Relaxed structures from a DFT study of the reaction O-H* + Si2Cl6 → O-Si(SiCl3)Cl2* + HCl (first ligand exchange; SiCl3 = trichlorosilyl) on hydroxylated bixbyite In2O3(111), with 3.4 bridging OH per nm²

They can include metastable forms and reference structures, such as a clean host or a free molecule. Learned potentials proposed many of the starting structures, and made any amorphous part.

A slab (Cl6H12In48O78Si2), relaxed in r2SCAN+rVV10 with the first 49 atoms held:
146
Lattice="14.3236 0 0 -7.1618 12.4046 0 0 0 27.5" pbc="T T F"
H 4.276 0.312 6.001
H 11.913 3.546 6
H 5.291 8.563 6
H 0.086 6.326 6.257
H -1.729 9.163 6.256
H 1.632 9.319 6.257
O 4.125 0.157 6.938
O 12.12 3.493 6.937
O 5.232 8.755 6.94
O -0.043 6.332 7.211
O 1.694 9.202 7.21
O -1.659 9.272 7.21
O 3.449 5.996 7.621
O -3.697 6.417 7.621
O 0.241 12.394 7.621
O 8.838 3.029 7.812
O 5.363 3.233 7.812
O 7.277 6.14 7.812
O 10.528 0.131 7.859
O 2.008 3.218 7.858
O 8.942 9.053 7.859
In -1.904 5.331 8.169
In 3.492 8.091 8.17
In -1.595 11.385 8.169
In 3.666 1.933 8.328
In 7.031 1.986 8.265
In 10.812 2.209 8.328
In 9.084 5.096 8.264
In 5.364 5.319 8.264
In 7 8.26 8.328
In -0.003 8.269 8.389
In 1.7 5.216 8.525
In -3.497 8.32 8.525
In 1.79 11.269 8.525
In 0.347 2.245 8.673
In -5.394 10.978 8.673
In 5.04 11.583 8.672
O 1.87 0.644 8.817
O 12.826 1.298 8.816
O 6.782 10.46 8.818
O -0.257 4.351 9.133
O 3.517 10.007 9.134
O -3.268 10.448 9.133
O 5.279 0.783 9.196
O 11.002 4.181 9.196
O 5.197 7.437 9.195
O -1.653 7.294 9.305
O 1.667 7.327 9.305
O -0.021 10.185 9.306
O 7.327 2.232 10.334
O 5.454 4.943 10.327
O 8.724 5.18 10.339
O 3.481 2.356 10.522
O 7.448 8.208 10.527
O 10.543 1.829 10.557
O 1.949 4.895 10.687
O -3.918 8.263 10.68
O 1.956 11.648 10.712
O 0.305 2.033 10.838
O -5.564 11.144 10.84
O 5.257 11.649 10.848
In 12.556 1.356 11.135
In 2.062 0.877 11.159
In 5.4 1.305 11.194
In 10.497 4.026 11.21
In 5.569 7.071 11.209
In 6.887 10.182 11.168
In 0.014 4.157 11.305
In -3.593 10.328 11.3
In 3.574 10.326 11.319
In 7.161 4.115 11.367
In 0.258 10.475 11.449
In 8.755 1.176 11.536
In 3.819 4.232 11.47
In 1.797 6.943 11.463
In 8.903 6.971 11.462
In -2.065 7.381 11.45
O -1.63 9.525 11.742
O -0.281 6.264 11.775
O 1.911 9.03 11.788
O -1.916 3.396 11.925
O -3.263 12.386 11.94
O 5.196 9.043 11.953
O 6.867 0.08 12.112
O 10.841 5.906 12.13
O 3.771 6.426 12.134
O 5.593 3.048 12.383
O 8.887 3.249 12.398
O 7.004 6.015 12.372
O 1.656 0.998 13.298
O 12.714 0.965 13.267
O 7.201 10.478 13.298
O 0.29 3.97 13.48
O 3.324 4.095 13.474
O 9.037 7.463 13.463
O -3.903 10.193 13.459
O 3.607 10.687 13.512
O 9.08 0.731 13.648
O 0.307 10.227 13.676
O 1.489 7.018 13.816
O -1.871 7.615 13.776
In -1.808 9.669 13.929
In -0.329 6.06 13.963
In 2.07 9.128 14
In -1.642 3.1 14.08
In 5.376 9.417 14.123
In -3.709 12.347 14.1
In -7.12 12.398 14.206
In 7.164 0.019 14.268
In 10.984 0.218 14.341
In 3.497 6.083 14.343
In 10.662 6.333 14.329
In 7.29 6.276 14.447
In 8.944 2.939 14.483
In 1.898 2.951 14.482
In 5.209 3.192 14.457
In 8.759 9.282 14.454
O 3.783 8.168 14.739
O -1.978 5.078 14.784
O -1.853 11.585 14.773
O 7.018 2.113 14.883
O 10.931 2.319 14.945
O 8.96 5.028 14.885
O 5.469 5.251 14.891
O 3.672 1.842 15.031
O 6.931 8.286 15.011
O 0.037 1.952 15.391
O -5.466 11.409 15.393
O 5.546 11.468 15.351
O 2.179 4.81 15.691
O -4.087 8.129 15.671
H -0.102 1.944 16.346
Cl 1.253 10.749 16.34
H 5.593 11.435 16.318
H -5.406 11.531 16.347
O 10.27 0.294 16.529
H 2.282 4.842 16.647
H -4.117 8.053 16.629
H 10.738 1.123 16.733
Cl 5.378 8.941 17.617
Cl 2.259 7.919 17.838
Si 2.929 11.643 17.827
Si 3.544 9.422 18.385
Cl 4.821 12.343 18.707
Cl 1.57 12.371 19.167
Cl 3.649 9.374 20.422

A slab (Cl6H12In48O78Si2), relaxed in r2SCAN+rVV10 with the first 49 atoms held:
146
Lattice="14.3236 0 0 -7.1618 12.4046 0 0 0 27.5" pbc="T T F"
H 4.276 0.312 6.001
H 11.913 3.546 6
H 5.291 8.563 6
H 0.086 6.326 6.257
H -1.729 9.163 6.256
H 1.632 9.319 6.257
O 4.125 0.157 6.938
O 12.12 3.493 6.937
O 5.232 8.755 6.94
O -0.043 6.332 7.211
O 1.694 9.202 7.21
O -1.659 9.272 7.21
O 3.449 5.996 7.621
O -3.697 6.417 7.621
O 0.241 12.394 7.621
O 8.838 3.029 7.812
O 5.363 3.233 7.812
O 7.277 6.14 7.812
O 10.528 0.131 7.859
O 2.008 3.218 7.858
O 8.942 9.053 7.859
In -1.904 5.331 8.169
In 3.492 8.091 8.17
In -1.595 11.385 8.169
In 3.666 1.933 8.328
In 7.031 1.986 8.265
In 10.812 2.209 8.328
In 9.084 5.096 8.264
In 5.364 5.319 8.264
In 7 8.26 8.328
In -0.003 8.269 8.389
In 1.7 5.216 8.525
In -3.497 8.32 8.525
In 1.79 11.269 8.525
In 0.347 2.245 8.673
In -5.394 10.978 8.673
In 5.04 11.583 8.672
O 1.87 0.644 8.817
O 12.826 1.298 8.816
O 6.782 10.46 8.818
O -0.257 4.351 9.133
O 3.517 10.007 9.134
O -3.268 10.448 9.133
O 5.279 0.783 9.196
O 11.002 4.181 9.196
O 5.197 7.437 9.195
O -1.653 7.294 9.305
O 1.667 7.327 9.305
O -0.021 10.185 9.306
O 7.33 2.221 10.338
O 5.462 4.941 10.322
O 8.724 5.185 10.339
O 3.479 2.35 10.515
O 7.451 8.209 10.528
O 10.541 1.83 10.556
O 1.946 4.888 10.68
O -3.908 8.268 10.686
O 1.956 11.648 10.716
O 0.303 2.033 10.836
O -5.565 11.14 10.839
O 5.254 11.649 10.847
In 12.555 1.36 11.127
In 2.059 0.874 11.153
In 5.408 1.29 11.198
In 10.497 4.032 11.21
In 5.572 7.07 11.208
In 6.886 10.183 11.17
In 0.012 4.155 11.302
In -3.587 10.327 11.305
In 3.574 10.325 11.313
In 7.163 4.112 11.367
In 8.756 1.177 11.545
In 3.822 4.223 11.45
In 1.792 6.933 11.451
In 8.904 6.974 11.466
In -2.061 7.388 11.455
In 0.264 10.489 11.471
O -0.285 6.263 11.769
O 1.889 9.031 11.784
O -1.605 9.537 11.772
O -1.917 3.402 11.919
O 5.192 9.042 11.95
O -3.27 12.384 11.929
O 6.87 0.067 12.147
O 10.839 5.914 12.133
O 3.767 6.42 12.109
O 5.589 3.044 12.369
O 8.891 3.258 12.396
O 7.002 6.015 12.374
O 1.645 0.993 13.292
O 12.718 0.972 13.253
O 7.189 10.481 13.303
O 0.291 3.971 13.475
O 3.32 4.08 13.451
O 9.024 7.465 13.47
O -3.912 10.181 13.453
O 3.598 10.675 13.508
O 9.085 0.743 13.64
O 1.496 6.992 13.8
O -1.866 7.623 13.778
O 0.363 10.232 13.824
In -0.334 6.06 13.955
In 2.097 9.085 13.967
In -1.799 9.676 13.953
In -1.636 3.108 14.074
In 5.375 9.421 14.126
In -3.728 12.344 14.088
In -7.132 12.4 14.215
In 7.169 0.043 14.333
In 10.988 0.226 14.31
In 3.506 6.053 14.313
In 10.659 6.342 14.331
In 5.206 3.187 14.444
In 1.897 2.945 14.473
In 8.949 2.954 14.48
In 7.284 6.283 14.452
In 8.752 9.285 14.46
O 3.805 8.123 14.7
O -1.882 11.597 14.732
O -1.978 5.085 14.782
O 7.02 2.154 14.861
O 10.942 2.334 14.932
O 8.962 5.04 14.892
O 5.468 5.244 14.881
O 3.667 1.842 15.022
O 6.921 8.295 15.033
O 5.507 11.491 15.34
O 0.032 1.954 15.387
O -5.478 11.409 15.392
O 2.184 4.796 15.684
O -4.081 8.137 15.672
H -0.112 1.945 16.341
H -5.412 11.532 16.346
H 5.471 11.497 16.313
O 10.054 0.435 16.444
H 10.601 1.226 16.61
H 2.33 4.789 16.635
H -4.126 8.048 16.628
Cl 0.457 11.635 16.839
Cl 3.005 9.79 17.091
Si 2.654 11.743 17.681
Cl 4.746 12.09 18.419
Cl 9.032 1.911 19.849
Si 1.791 12.269 19.802
Cl -0.121 11.68 20.177
Cl 2.933 11.506 21.306

A slab (Cl6H12In48O78Si2), relaxed in r2SCAN+rVV10 with the first 49 atoms held:
146
Lattice="14.3236 0 0 -7.1618 12.4046 0 0 0 27.5" pbc="T T F"
H 4.276 0.312 6.001
H 11.913 3.546 6
H 5.291 8.563 6
H 0.086 6.326 6.257
H -1.729 9.163 6.256
H 1.632 9.319 6.257
O 4.125 0.157 6.938
O 12.12 3.493 6.937
O 5.232 8.755 6.94
O -0.043 6.332 7.211
O 1.694 9.202 7.21
O -1.659 9.272 7.21
O 3.449 5.996 7.622
O -3.696 6.416 7.621
O 0.241 12.394 7.621
O 8.838 3.029 7.812
O 5.363 3.233 7.812
O 7.277 6.14 7.812
O 10.528 0.13 7.859
O 2.008 3.218 7.858
O 8.942 9.052 7.859
In -1.904 5.331 8.169
In 3.492 8.091 8.17
In -1.595 11.385 8.169
In 3.666 1.933 8.328
In 7.031 1.986 8.265
In 10.812 2.209 8.328
In 9.084 5.096 8.264
In 5.364 5.319 8.264
In 7 8.26 8.328
In -0.003 8.269 8.389
In 1.7 5.216 8.525
In -3.497 8.32 8.525
In 1.79 11.269 8.525
In 0.347 2.245 8.673
In -5.394 10.978 8.673
In 5.04 11.583 8.672
O 1.87 0.644 8.817
O 12.826 1.298 8.816
O 6.782 10.46 8.818
O -0.257 4.351 9.133
O 3.517 10.007 9.134
O -3.268 10.448 9.133
O 5.279 0.783 9.196
O 11.002 4.181 9.196
O 5.198 7.437 9.195
O -1.653 7.294 9.305
O 1.667 7.327 9.305
O -0.021 10.185 9.306
O 7.313 2.248 10.328
O 5.45 4.944 10.327
O 8.718 5.212 10.328
O 10.549 1.843 10.523
O 3.479 2.343 10.524
O 7.448 8.217 10.525
O 1.94 4.881 10.69
O -3.906 8.28 10.69
O 1.959 11.645 10.69
O 0.29 2.02 10.847
O -5.56 11.138 10.848
O 5.26 11.646 10.848
In 2.055 0.872 11.165
In 5.415 1.283 11.205
In 12.534 1.344 11.165
In 10.501 4.05 11.205
In 5.563 7.071 11.205
In 6.886 10.185 11.166
In 0 4.138 11.312
In -3.58 10.331 11.314
In 3.572 10.337 11.315
In 7.16 4.135 11.367
In 8.759 1.199 11.46
In 3.818 4.216 11.461
In 1.785 6.926 11.455
In 8.902 6.988 11.461
In -2.057 7.392 11.455
In 0.267 10.489 11.457
O -0.294 6.249 11.775
O 1.89 9.026 11.777
O -1.604 9.529 11.779
O -1.934 3.384 11.942
O 5.192 9.039 11.943
O -3.267 12.383 11.942
O 6.876 0.05 12.13
O 10.841 5.933 12.13
O 3.764 6.42 12.126
O 5.598 3.041 12.377
O 8.888 3.331 12.377
O 6.994 6.034 12.377
O 12.645 0.937 13.31
O 1.647 0.98 13.311
O 7.182 10.483 13.311
O 9.134 0.846 13.461
O 0.265 3.943 13.49
O 3.324 4.069 13.464
O 9.023 7.488 13.463
O -3.879 10.198 13.492
O 3.604 10.66 13.498
O 1.493 6.978 13.799
O -1.858 7.62 13.813
O 0.371 10.212 13.809
In -0.343 6.029 13.956
In 2.106 9.084 13.959
In -1.764 9.686 13.961
In -1.696 3.045 14.101
In 5.367 9.411 14.104
In -3.679 12.347 14.102
In 7.158 12.403 14.21
In 7.332 0.008 14.325
In 3.503 6.047 14.319
In 10.65 6.35 14.322
In 8.965 2.954 14.45
In 10.831 0.173 14.468
In 1.891 2.932 14.467
In 5.235 3.161 14.451
In 7.282 6.287 14.451
In 8.753 9.297 14.467
O -2.014 5.045 14.752
O 3.8 8.13 14.751
O -1.79 11.626 14.755
O 7.055 2.121 14.894
O 8.961 5.051 14.892
O 5.471 5.231 14.891
O 3.673 1.838 15.043
O 10.891 2.265 15.044
O 6.915 8.301 15.044
O 0.028 1.939 15.403
O -5.502 11.407 15.403
O 5.463 11.462 15.404
O 2.167 4.789 15.695
O -4.103 8.129 15.699
O 1.923 11.923 15.719
H -0.112 1.947 16.356
H 5.524 11.337 16.357
H -5.427 11.525 16.356
H 2.324 4.771 16.644
H -4.216 7.982 16.642
H 1.857 12.192 16.64
Cl 1.958 8.469 17.121
Cl -0.949 10.091 17.257
Cl -1.341 6.035 17.461
Si 0.393 8.993 18.32
Si -0.621 7.041 19.073
Cl 1.084 10.1 19.884
Cl 0.759 5.895 20.041
Cl -2.144 7.498 20.346

A slab (Cl5H11In48O78Si2), relaxed in r2SCAN+rVV10 with the first 49 atoms held:
144
Lattice="14.3236 0 0 -7.1618 12.4046 0 0 0 27.5" pbc="T T F"
H 4.276 0.312 6.001
H 11.913 3.546 6
H 5.291 8.563 6
H 0.086 6.326 6.257
H -1.729 9.163 6.256
H 1.632 9.319 6.257
O 4.125 0.157 6.938
O 12.12 3.493 6.937
O 5.232 8.755 6.94
O -0.043 6.332 7.211
O 1.694 9.202 7.21
O -1.659 9.272 7.21
O 3.449 5.996 7.621
O -3.697 6.417 7.621
O 0.241 12.394 7.621
O 8.838 3.029 7.812
O 5.363 3.233 7.812
O 7.277 6.14 7.812
O 10.528 0.131 7.859
O 2.008 3.218 7.858
O 8.942 9.053 7.859
In -1.904 5.331 8.169
In 3.492 8.091 8.17
In -1.595 11.385 8.169
In 3.666 1.933 8.328
In 7.031 1.986 8.265
In 10.812 2.209 8.328
In 9.084 5.096 8.264
In 5.364 5.319 8.264
In 7 8.26 8.328
In -0.003 8.269 8.389
In 1.7 5.216 8.525
In -3.497 8.32 8.525
In 1.79 11.269 8.525
In 0.347 2.245 8.673
In -5.394 10.978 8.673
In 5.04 11.583 8.672
O 1.87 0.644 8.817
O 12.826 1.298 8.816
O 6.782 10.46 8.818
O -0.257 4.351 9.133
O 3.517 10.007 9.134
O -3.268 10.448 9.133
O 5.279 0.783 9.196
O 11.002 4.181 9.196
O 5.197 7.437 9.195
O -1.653 7.294 9.305
O 1.667 7.327 9.305
O -0.021 10.185 9.306
O 7.323 2.233 10.333
O 5.45 4.938 10.325
O 8.728 5.186 10.34
O 3.474 2.356 10.52
O 7.455 8.205 10.521
O 10.544 1.829 10.554
O 1.941 4.892 10.685
O -3.901 8.274 10.69
O 1.955 11.65 10.713
O 0.303 2.031 10.838
O -5.555 11.142 10.837
O 5.254 11.651 10.843
In 12.557 1.354 11.139
In 2.058 0.872 11.166
In 5.382 1.314 11.185
In 10.502 4.032 11.213
In 5.57 7.065 11.205
In 6.891 10.181 11.153
In 0.007 4.152 11.309
In -3.582 10.333 11.315
In 3.57 10.329 11.316
In 7.16 4.118 11.363
In 8.758 1.184 11.523
In 3.811 4.232 11.467
In 1.789 6.938 11.462
In 8.91 6.978 11.468
In -2.058 7.386 11.46
In 0.265 10.475 11.454
O -0.284 6.262 11.778
O 1.877 9.038 11.798
O -1.601 9.535 11.783
O -1.92 3.389 11.931
O 5.187 9.041 11.919
O -3.264 12.389 11.954
O 6.85 0.065 12.075
O 10.846 5.911 12.133
O 3.766 6.424 12.121
O 5.594 3.044 12.384
O 8.882 3.249 12.388
O 7.005 6.015 12.368
O 12.703 0.949 13.271
O 1.646 0.99 13.296
O 7.201 10.471 13.27
O 0.28 3.967 13.481
O 3.308 4.085 13.466
O 9.047 7.475 13.464
O -3.89 10.189 13.474
O 3.598 10.681 13.499
O 9.039 0.725 13.645
O 1.494 7.009 13.809
O -1.856 7.622 13.792
O 0.352 10.28 13.843
In -0.329 6.05 13.968
In 2.093 9.106 13.994
In -1.798 9.676 13.966
In -1.653 3.089 14.099
In 5.396 9.407 14.077
In -3.738 12.339 14.124
In 7.095 0.078 14.195
In -7.131 12.377 14.209
In 10.96 0.228 14.318
In 3.5 6.072 14.336
In -3.663 6.345 14.337
In 7.28 6.277 14.447
In 1.879 2.941 14.488
In 8.928 2.964 14.473
In 5.182 3.195 14.454
In 8.75 9.285 14.481
O 3.821 8.15 14.701
O -1.986 5.077 14.782
O -1.862 11.604 14.791
O 7.001 2.13 14.882
O 10.886 2.319 14.903
O 8.95 5.041 14.884
O 5.462 5.242 14.886
O 3.659 1.842 15.032
O 6.919 8.27 14.982
O 0.009 1.936 15.368
O -5.479 11.399 15.371
O 5.575 11.37 15.369
O 2.176 4.805 15.683
O -4.083 8.133 15.682
H -0.177 1.857 16.316
H -5.606 11.42 16.331
O 3.534 12.228 16.47
H 2.256 4.837 16.641
H -4.165 8.042 16.637
Cl 1.79 9.578 16.82
H 10.588 0.68 16.905
Si 5.086 11.383 16.942
Cl 6.872 10.299 17.719
Si 3.68 9.668 17.796
Cl 4.338 7.745 17.915
Cl 12.781 0.698 18.076
Cl 3.18 10.283 19.687

A slab (Cl5H11In48O78Si2), relaxed in r2SCAN+rVV10 with the first 49 atoms held:
144
Lattice="14.3236 0 0 -7.1618 12.4046 0 0 0 27.5" pbc="T T F"
H 4.276 0.312 6.001
H 11.913 3.546 6
H 5.291 8.563 6
H 0.086 6.326 6.257
H -1.729 9.163 6.256
H 1.632 9.319 6.257
O 4.125 0.157 6.938
O 12.12 3.493 6.937
O 5.232 8.755 6.94
O -0.043 6.332 7.211
O 1.694 9.202 7.21
O -1.659 9.272 7.21
O 3.449 5.996 7.621
O -3.697 6.417 7.621
O 0.241 12.394 7.621
O 8.838 3.029 7.812
O 5.363 3.233 7.812
O 7.277 6.14 7.812
O 10.528 0.131 7.859
O 2.008 3.218 7.858
O 8.942 9.053 7.859
In -1.904 5.331 8.169
In 3.492 8.091 8.17
In -1.595 11.385 8.169
In 3.666 1.933 8.328
In 7.031 1.986 8.265
In 10.812 2.209 8.328
In 9.084 5.096 8.264
In 5.364 5.319 8.264
In 7 8.26 8.328
In -0.003 8.269 8.389
In 1.7 5.216 8.525
In -3.497 8.32 8.525
In 1.79 11.269 8.525
In 0.347 2.245 8.673
In -5.394 10.978 8.673
In 5.04 11.583 8.672
O 1.87 0.644 8.817
O 12.826 1.298 8.816
O 6.782 10.46 8.818
O -0.257 4.351 9.133
O 3.517 10.007 9.134
O -3.268 10.448 9.133
O 5.279 0.783 9.196
O 11.002 4.181 9.196
O 5.197 7.437 9.195
O -1.653 7.294 9.305
O 1.667 7.327 9.305
O -0.021 10.185 9.306
O 7.317 2.25 10.325
O 5.455 4.942 10.324
O 8.721 5.209 10.33
O 10.555 1.841 10.525
O 3.476 2.343 10.52
O 7.447 8.218 10.525
O 1.936 4.88 10.686
O -3.904 8.281 10.692
O 1.964 11.641 10.696
O 0.293 2.023 10.845
O -5.559 11.136 10.851
O 5.257 11.648 10.85
In 2.054 0.871 11.166
In 5.406 1.29 11.197
In 12.543 1.349 11.156
In 10.503 4.051 11.206
In 5.563 7.071 11.205
In 6.886 10.187 11.169
In 0 4.143 11.312
In -3.576 10.33 11.321
In 3.571 10.333 11.32
In 7.162 4.133 11.369
In 8.765 1.2 11.457
In 3.817 4.219 11.45
In 1.784 6.925 11.454
In 8.902 6.988 11.46
In -2.059 7.395 11.461
In 0.271 10.478 11.458
O -0.294 6.254 11.777
O 1.892 9.024 11.787
O -1.6 9.531 11.789
O -1.932 3.386 11.943
O 5.192 9.045 11.941
O -3.269 12.384 11.944
O 6.878 0.054 12.095
O 10.842 5.93 12.133
O 3.761 6.412 12.109
O 5.596 3.039 12.371
O 8.892 3.313 12.376
O 6.993 6.032 12.376
O 12.663 0.944 13.298
O 1.645 0.979 13.311
O 7.175 10.489 13.321
O 9.13 0.824 13.474
O 0.267 3.949 13.489
O 3.323 4.063 13.451
O 9.022 7.488 13.456
O -3.876 10.196 13.506
O 3.6 10.663 13.525
O 1.489 6.971 13.805
O -1.868 7.623 13.813
O 0.379 10.225 13.822
In -0.351 6.037 13.962
In 2.104 9.063 13.977
In -1.754 9.687 13.981
In -1.685 3.062 14.104
In 5.372 9.405 14.105
In -3.689 12.347 14.106
In 0.002 0.001 14.224
In 7.28 0.052 14.254
In 3.508 6.035 14.311
In 10.647 6.343 14.33
In 10.873 0.197 14.413
In 5.224 3.167 14.444
In 1.891 2.935 14.466
In 8.962 2.958 14.457
In 7.283 6.289 14.451
In 8.755 9.291 14.474
O 3.827 8.099 14.692
O -1.786 11.648 14.724
O -2.008 5.053 14.774
O 7.047 2.136 14.864
O 8.957 5.045 14.884
O 5.474 5.227 14.884
O 3.67 1.84 15.045
O 10.895 2.26 15.019
O 6.919 8.3 15.044
O 0.03 1.945 15.401
O -5.499 11.41 15.41
O 5.439 11.498 15.415
O 2.184 4.782 15.689
O -4.161 8.073 15.71
O 1.758 12.042 15.818
H -0.101 1.961 16.355
H 5.475 11.41 16.375
H -5.415 11.526 16.363
H 2.357 4.761 16.634
H -4.269 7.938 16.655
Cl 2.115 9.267 16.981
Cl -1.609 9.422 17.073
Si 1.529 11.264 17.174
Cl 5.343 0.289 17.806
Si -0.668 11.03 17.984
Cl 2.668 12.025 18.702
Cl -0.548 10.524 19.961

A slab (Cl5H11In48O78Si2), relaxed in r2SCAN+rVV10 with the first 49 atoms held:
144
Lattice="14.3236 0 0 -7.1618 12.4046 0 0 0 27.5" pbc="T T F"
H 4.276 0.312 6.001
H 11.913 3.546 6
H 5.291 8.563 6
H 0.086 6.326 6.257
H -1.729 9.163 6.256
H 1.632 9.319 6.257
O 4.125 0.157 6.938
O 12.12 3.493 6.937
O 5.232 8.755 6.94
O -0.043 6.332 7.211
O 1.694 9.202 7.21
O -1.659 9.272 7.21
O 3.449 5.996 7.621
O -3.697 6.417 7.621
O 0.241 12.394 7.621
O 8.838 3.029 7.812
O 5.363 3.233 7.812
O 7.277 6.14 7.812
O 10.528 0.131 7.859
O 2.008 3.218 7.858
O 8.942 9.053 7.859
In -1.904 5.331 8.169
In 3.492 8.091 8.17
In -1.595 11.385 8.169
In 3.666 1.933 8.328
In 7.031 1.986 8.265
In 10.812 2.209 8.328
In 9.084 5.096 8.264
In 5.364 5.319 8.264
In 7 8.26 8.328
In -0.003 8.269 8.389
In 1.7 5.216 8.525
In -3.497 8.32 8.525
In 1.79 11.269 8.525
In 0.347 2.245 8.673
In -5.394 10.978 8.673
In 5.04 11.583 8.672
O 1.87 0.644 8.817
O 12.826 1.298 8.816
O 6.782 10.46 8.818
O -0.257 4.351 9.133
O 3.517 10.007 9.134
O -3.268 10.448 9.133
O 5.279 0.783 9.196
O 11.002 4.181 9.196
O 5.197 7.437 9.195
O -1.653 7.294 9.305
O 1.667 7.327 9.305
O -0.021 10.185 9.306
O 7.312 2.247 10.329
O 5.45 4.945 10.329
O 8.72 5.208 10.331
O 10.55 1.841 10.527
O 3.478 2.346 10.524
O 7.449 8.216 10.526
O 1.942 4.883 10.687
O -3.903 8.28 10.692
O 1.958 11.646 10.692
O 0.296 2.024 10.843
O -5.56 11.138 10.847
O 5.259 11.646 10.845
In 2.055 0.872 11.168
In 5.406 1.29 11.201
In 12.543 1.349 11.151
In 10.502 4.048 11.209
In 5.564 7.072 11.207
In 6.886 10.184 11.172
In 0.002 4.142 11.309
In -3.58 10.332 11.316
In 3.573 10.331 11.31
In 7.161 4.134 11.371
In 8.757 1.201 11.465
In 3.818 4.22 11.462
In 1.784 6.925 11.455
In 8.904 6.986 11.465
In -2.058 7.392 11.459
In 0.265 10.488 11.45
O -0.292 6.253 11.775
O 1.878 9.03 11.779
O -1.598 9.532 11.786
O -1.929 3.387 11.939
O -3.268 12.384 11.945
O 5.192 9.038 11.951
O 6.864 0.045 12.116
O 10.842 5.929 12.134
O 3.761 6.427 12.128
O 5.598 3.041 12.378
O 8.888 3.315 12.383
O 6.996 6.032 12.377
O 12.671 0.939 13.283
O 1.648 0.981 13.31
O 7.183 10.482 13.314
O 9.109 0.817 13.474
O 0.273 3.95 13.483
O 3.324 4.074 13.463
O 9.026 7.482 13.467
O -3.883 10.197 13.489
O 3.6 10.659 13.486
O 1.489 6.981 13.801
O -1.86 7.622 13.807
O 0.379 10.226 13.854
In -0.345 6.032 13.958
In 2.107 9.08 13.953
In -1.77 9.684 13.967
In -1.677 3.057 14.1
In 5.363 9.415 14.122
In -3.687 12.344 14.109
In -7.157 12.401 14.219
In 7.282 0.024 14.288
In 3.5 6.053 14.329
In 10.652 6.343 14.334
In 10.879 0.188 14.383
In 1.892 2.935 14.469
In 8.958 2.951 14.464
In 5.227 3.168 14.452
In 7.282 6.287 14.452
In 8.752 9.293 14.467
O -2.003 5.053 14.772
O 3.786 8.138 14.765
O -1.798 11.617 14.763
O 7.044 2.113 14.882
O 8.956 5.047 14.893
O 5.47 5.234 14.889
O 3.673 1.838 15.036
O 10.898 2.258 14.984
O 6.914 8.297 15.039
O 0.019 1.945 15.389
O -5.494 11.409 15.404
O 5.455 11.464 15.379
O 2.173 4.786 15.691
O -4.105 8.126 15.694
O 1.997 12.015 15.783
H -0.162 1.952 16.335
H 5.455 11.385 16.341
H -5.428 11.526 16.358
H 2.319 4.771 16.641
H -4.199 8.003 16.643
Si 2.007 11.881 17.363
Cl 9.282 3.095 17.78
Cl 3.177 10.282 17.953
Cl 12.134 1.362 18.095
Cl 0.114 11.61 18.093
Si 10.093 1.338 18.435
Cl 9.839 1.234 20.456
